Relaxed structures: Fm-3m LaN(100) on F-43m GaAs(100)

5 cells of LaN(100) on 4 of GaAs(100), with [031] along [01-1]; the film is strained by −4.5% and −4.5% in the plane and +9.4% along its normal. The learned potential PET-MAD placed the film on the substrate, for up to three pairs of terminations. DFT then relaxed up to 6 Å on each side of the interface, with the rest of the substrate held and the rest of the film rigid, and the same atoms of each slab alone.

The strained slab of Fm-3m LaN(100) alone (45 La and 45 N atoms), relaxed in r2SCAN+rVV10:
90
Lattice="0 7.9899 0 -7.9899 0 0 0 0 35.84" pbc="T T F"
La -5.715 0.641 6.273
La -2.519 2.239 6.274
La -7.313 3.837 6.272
La -4.117 5.435 6.273
La -0.921 7.032 6.272
N -0.121 1.439 6.691
N -4.917 3.038 6.692
N -1.719 4.636 6.693
N -6.514 6.234 6.69
N -3.318 7.831 6.692
La -0.12 1.439 9.126
La -4.917 3.038 9.126
La -1.719 4.636 9.126
La -6.514 6.234 9.127
La -3.318 7.832 9.126
N -5.714 0.639 9.466
N -2.518 2.239 9.459
N -7.313 3.837 9.465
N -4.117 5.433 9.461
N -0.921 7.034 9.464
La -5.715 0.641 11.957
La -2.519 2.239 11.957
La -7.313 3.837 11.957
La -4.117 5.435 11.957
La -0.921 7.033 11.957
N -0.12 1.441 12.37
N -4.914 3.039 12.37
N -1.718 4.637 12.37
N -6.512 6.235 12.37
N -3.316 7.833 12.37
La -0.122 1.44 14.852
La -4.916 3.038 14.852
La -1.72 4.636 14.852
La -6.514 6.234 14.852
La -3.318 7.832 14.852
N -5.713 0.642 15.265
N -2.517 2.24 15.265
N -7.311 3.838 15.265
N -4.115 5.436 15.265
N -0.919 7.034 15.265
La -5.715 0.641 17.747
La -2.519 2.239 17.747
La -7.313 3.837 17.747
La -4.117 5.435 17.747
La -0.921 7.033 17.747
N -0.12 1.441 18.16
N -4.914 3.039 18.16
N -1.718 4.637 18.16
N -6.512 6.235 18.16
N -3.316 7.833 18.16
La -0.122 1.44 20.642
La -4.916 3.038 20.642
La -1.72 4.636 20.642
La -6.514 6.234 20.642
La -3.318 7.832 20.642
N -5.713 0.642 21.055
N -2.517 2.24 21.055
N -7.311 3.838 21.055
N -4.115 5.436 21.055
N -0.919 7.034 21.055
La -5.715 0.641 23.537
La -2.519 2.239 23.537
La -7.313 3.837 23.537
La -4.117 5.435 23.537
La -0.921 7.033 23.537
N -0.12 1.441 23.95
N -4.914 3.039 23.95
N -1.718 4.637 23.95
N -6.512 6.235 23.95
N -3.316 7.833 23.95
La -0.115 1.44 26.417
La -4.909 3.038 26.417
La -1.713 4.635 26.417
La -6.507 6.233 26.417
La -3.311 7.831 26.417
N -5.71 0.644 26.662
N -2.514 2.242 26.662
N -7.308 3.84 26.662
N -4.112 5.438 26.662
N -0.916 7.036 26.662
N -0.112 1.438 28.999
N -4.906 3.036 28.999
N -1.71 4.634 28.999
N -6.504 6.232 28.999
N -3.308 7.83 28.999
La -5.708 0.639 29.103
La -2.512 2.237 29.103
La -7.306 3.835 29.103
La -4.11 5.433 29.103
La -0.914 7.031 29.103

The interface (32 As, 32 Ga, 45 La and 45 N atoms), relaxed in r2SCAN+rVV10:
154
Lattice="0 7.9899 0 -7.9899 0 0 0 0 61.44" pbc="T T F"
As -3.993 1.977 6.687
As -7.988 5.972 6.687
Ga -5.493 1.994 8.473
Ga -2.501 1.994 8.479
Ga -6.496 5.989 8.479
Ga -1.498 5.989 8.473
As -5.992 3.991 9.8
As -1.999 3.994 9.799
As -5.993 7.989 9.799
As -1.997 7.986 9.8
Ga 0 0.022 11.232
Ga -3.995 4.017 11.232
Ga -0.001 3.974 11.231
Ga -3.996 7.969 11.231
As -3.995 1.998 12.647
As 0 1.998 12.647
As -3.995 5.992 12.647
As 0 5.992 12.647
Ga -5.992 1.998 14.059
Ga -1.998 1.998 14.059
Ga -5.992 5.992 14.059
Ga -1.998 5.992 14.059
As -5.992 0 15.472
As -1.998 0 15.472
As -5.992 3.995 15.472
As -1.998 3.995 15.472
Ga -3.995 0 16.884
Ga 0 0 16.884
Ga -3.995 3.995 16.884
Ga 0 3.995 16.884
As -3.995 1.998 18.297
As 0 1.998 18.297
As -3.995 5.992 18.297
As 0 5.992 18.297
Ga -5.992 1.998 19.709
Ga -1.998 1.998 19.709
Ga -5.992 5.992 19.709
Ga -1.998 5.992 19.709
As -5.992 0 21.122
As -1.998 0 21.122
As -5.992 3.995 21.122
As -1.998 3.995 21.122
Ga -3.995 0 22.534
Ga 0 0 22.534
Ga -3.995 3.995 22.534
Ga 0 3.995 22.534
As -3.993 1.998 23.936
As -7.985 5.999 23.939
As -7.964 1.993 23.956
As -4.007 5.981 23.951
Ga -1.993 1.942 25.345
Ga -1.993 6.01 25.344
Ga -5.963 1.947 25.396
Ga -6.007 6.02 25.383
As -1.983 3.976 26.74
As -5.967 3.988 26.808
As -2.163 7.966 26.797
As -5.831 7.965 26.871
Ga -0.023 0.325 27.804
Ga -0.004 3.494 28.07
Ga -3.942 4.391 28.116
Ga -3.938 0.406 28.655
As -0.215 1.741 29.693
As -3.74 6.095 29.709
La -6.006 7.987 31.873
La -2.793 1.583 31.955
La -1.31 6.385 32.019
La -7.619 3.206 32.208
La -4.441 4.74 32.228
N -5.17 2.376 32.524
N -6.81 5.573 32.513
N -0.356 0.656 32.595
N -1.983 3.985 32.618
N -3.558 7.343 32.622
La -0.421 0.758 34.985
La -5.204 2.339 34.978
La -2.021 3.974 35.029
La -6.826 5.614 34.972
La -3.617 7.207 35.007
N -7.581 3.181 35.301
N -4.443 4.78 35.309
N -2.8 1.595 35.427
N -1.238 6.364 35.406
N -6.017 7.975 35.429
La -2.817 1.58 37.86
La -7.611 3.178 37.86
La -4.415 4.776 37.86
La -1.219 6.374 37.86
La -6.013 7.972 37.86
N -0.418 0.782 38.273
N -5.211 2.38 38.273
N -2.015 3.978 38.273
N -6.809 5.576 38.273
N -3.613 7.174 38.273
La -0.42 0.781 40.755
La -5.213 2.379 40.755
La -2.018 3.977 40.755
La -6.811 5.575 40.755
La -3.616 7.173 40.755
N -2.814 1.581 41.168
N -7.608 3.179 41.168
N -4.412 4.777 41.168
N -1.216 6.375 41.168
N -6.01 7.973 41.168
La -2.817 1.58 43.65
La -7.611 3.178 43.65
La -4.415 4.776 43.65
La -1.219 6.374 43.65
La -6.013 7.972 43.65
N -0.418 0.782 44.063
N -5.211 2.38 44.063
N -2.015 3.978 44.063
N -6.809 5.576 44.063
N -3.613 7.174 44.063
La -0.42 0.781 46.545
La -5.213 2.379 46.545
La -2.018 3.977 46.545
La -6.811 5.575 46.545
La -3.616 7.173 46.545
N -2.814 1.581 46.958
N -7.608 3.179 46.958
N -4.412 4.777 46.958
N -1.216 6.375 46.958
N -6.01 7.973 46.958
La -2.817 1.58 49.44
La -7.611 3.178 49.44
La -4.415 4.776 49.44
La -1.219 6.374 49.44
La -6.013 7.972 49.44
N -0.418 0.782 49.853
N -5.211 2.38 49.853
N -2.015 3.978 49.853
N -6.809 5.576 49.853
N -3.613 7.174 49.853
La -0.413 0.78 52.32
La -5.207 2.378 52.32
La -2.011 3.976 52.32
La -6.805 5.574 52.32
La -3.609 7.172 52.32
N -2.811 1.583 52.565
N -7.605 3.181 52.565
N -4.409 4.778 52.565
N -1.213 6.376 52.565
N -6.007 7.974 52.565
N -0.41 0.779 54.903
N -5.203 2.377 54.903
N -2.007 3.975 54.903
N -6.801 5.573 54.903
N -3.606 7.171 54.903
La -2.809 1.578 55.007
La -7.603 3.176 55.007
La -4.407 4.774 55.007
La -1.211 6.372 55.007
La -6.005 7.97 55.007
